Relaxed crystal structures

MgTaO2N (Cc), relaxed in r2SCAN+rVV10:
{"group": "Cc", "cell": {"a": 9.934, "b": 5.199, "c": 5.558, "beta": 129.55}, "sites": [["Ta", "4a", 0, 0.2686, 0], ["Mg", "4a", 0.7147, 0.2579, 0.2853], ["O", "4a", 0.7693, 0.1166, 0.734], ["O", "4a", 0.1036, 0.0551, 0.376], ["N", "4a", 0.9661, 0.5819, 0.1227]]}

CaTaO2N (Cc), relaxed in r2SCAN+rVV10:
{"group": "Cc", "cell": {"a": 9.609, "b": 5.598, "c": 5.629, "beta": 125.94}, "sites": [["Ta", "4a", 0, 0.2648, 0], ["Ca", "4a", 0.7447, 0.2651, 0.2442], ["O", "4a", 0.7592, 0.1539, 0.7479], ["O", "4a", 0.0636, 0.0026, 0.3046], ["N", "4a", 0.9606, 0.5032, 0.1992]]}

CaNbO2N (Cc), relaxed in r2SCAN+rVV10:
{"group": "Cc", "cell": {"a": 9.756, "b": 5.611, "c": 5.68, "beta": 126.55}, "sites": [["Nb", "4a", 0.993, 0.2655, 0.01], ["Ca", "4a", 0.7279, 0.2564, 0.2589], ["O", "4a", 0.7573, 0.158, 0.7343], ["O", "4a", 0.0626, 0.0249, 0.3167], ["N", "4a", 0.9663, 0.5256, 0.1803]]}

CaNbO2N (Cc), relaxed in r2SCAN+rVV10:
{"group": "Cc", "cell": {"a": 10.127, "b": 5.443, "c": 5.477, "beta": 123.67}, "sites": [["Nb", "4a", 0.985, 0.2468, 0.985], ["Ca", "4a", 0.7349, 0.2563, 0.2678], ["N", "4a", 0.772, 0.1897, 0.7648], ["O", "4a", 0.0529, 0.0436, 0.3349], ["O", "4a", 0.9883, 0.5699, 0.1578]]}

SrNbO2N (I4cm), relaxed in r2SCAN+rVV10:
{"group": "I4cm", "cell": {"a": 5.564, "c": 8.56}, "sites": [["Sr", "4b", 0.5, 0, 0], ["Nb", "4a", 0, 0, 0.2367], ["O", "8c", 0.1981, 0.6981, 0.267], ["N", "4a", 0, 0, 0.023]]}

NaWO2N (I4cm), relaxed in r2SCAN+rVV10:
{"group": "I4cm", "cell": {"a": 5.291, "c": 8.41}, "sites": [["Na", "4b", 0.5, 0, 0], ["W", "4a", 0, 0, 0.2384], ["O", "8c", 0.1941, 0.6941, 0.2764], ["N", "4a", 0, 0, 0.0318]]}

CaNbO2N (P4bm), relaxed in r2SCAN+rVV10:
{"group": "P4bm", "cell": {"a": 5.419, "c": 4.205}, "sites": [["Ca", "2b", 0.5, 0, 0], ["Nb", "2a", 0, 0, 0.4757], ["O", "4c", 0.1771, 0.6771, 0.5332], ["N", "2a", 0, 0, 0.0361]]}

CaNbO2N (Cc), relaxed in r2SCAN+rVV10:
{"group": "Cc", "cell": {"a": 9.732, "b": 5.643, "c": 5.756, "beta": 127.25}, "sites": [["Nb", "4a", 0.997, 0.2376, 0.018], ["Ca", "4a", 0.7288, 0.2407, 0.2712], ["O", "4a", 0.7461, 0.1691, 0.7062], ["N", "4a", 0.0374, 0.037, 0.3056], ["O", "4a", 0.9631, 0.5416, 0.135]]}

CaTaO2N (Cc), relaxed in r2SCAN:
{"group": "Cc", "cell": {"a": 9.722, "b": 5.634, "c": 5.724, "beta": 126.9}, "sites": [["Ta", "4a", 0.997, 0.2351, 0.012], ["Ca", "4a", 0.73, 0.244, 0.2679], ["O", "4a", 0.7458, 0.1717, 0.7124], ["N", "4a", 0.0367, 0.0322, 0.3058], ["O", "4a", 0.9634, 0.539, 0.143]]}
